Relaxed surfaces of CaRh2Si (Pnma)

Miller indices refer to the conventional cell with roughly a = 7.3 Å, b = 6.7 Å, c = 5.4 Å. A slab's termination, or an adsorbate's site, needn't be the most stable one. Unless it was free, the lattice is the bulk crystal's, which may come from another functional.

A (101) slab (12 Ca, 24 Rh and 12 Si atoms), relaxed in r2SCAN:
48
Lattice="6.8037 0 0 0 8.9285 0 0 0 27.1592" pbc="T T F"
Ca 5.103 7.215 7.415
Ca 1.701 3.07 7.623
Rh 3.708 1.061 8.179
Rh 6.498 1.061 8.179
Si 1.701 6.049 8.338
Si 5.103 2.819 8.946
Rh 3.697 4.828 9.027
Rh 6.509 4.828 9.027
Si 1.701 0.678 9.329
Rh 0.276 7.549 9.396
Rh 3.126 7.549 9.396
Si 5.103 6.381 10.249
Rh 0.333 2.332 10.525
Rh 3.069 2.332 10.525
Ca 5.103 0.381 10.77
Ca 1.701 4.982 11.003
Ca 5.103 3.916 11.836
Ca 1.701 8.569 12.04
Rh 3.717 6.645 12.31
Rh 6.488 6.645 12.31
Si 1.701 2.554 12.544
Rh 3.717 1.36 13.331
Rh 6.488 1.36 13.331
Si 5.103 8.222 13.482
Si 1.701 6.122 13.677
Rh 0.316 4.055 13.828
Rh 3.086 4.055 13.828
Si 5.103 2.861 14.616
Rh 0.316 7.698 14.849
Rh 3.086 7.698 14.849
Ca 5.103 5.774 15.12
Ca 1.701 1.499 15.324
Ca 5.103 0.433 16.157
Ca 1.701 5.034 16.389
Rh 3.735 3.083 16.634
Rh 6.471 3.083 16.634
Si 1.701 7.963 16.91
Si 5.103 4.737 17.831
Rh 3.678 6.795 17.763
Rh 6.528 6.795 17.763
Rh 0.295 0.587 18.133
Rh 3.107 0.587 18.133
Si 1.701 2.596 18.213
Si 5.103 8.294 18.821
Rh 0.306 4.354 18.98
Rh 3.096 4.354 18.98
Ca 5.103 2.346 19.536
Ca 1.701 7.128 19.745
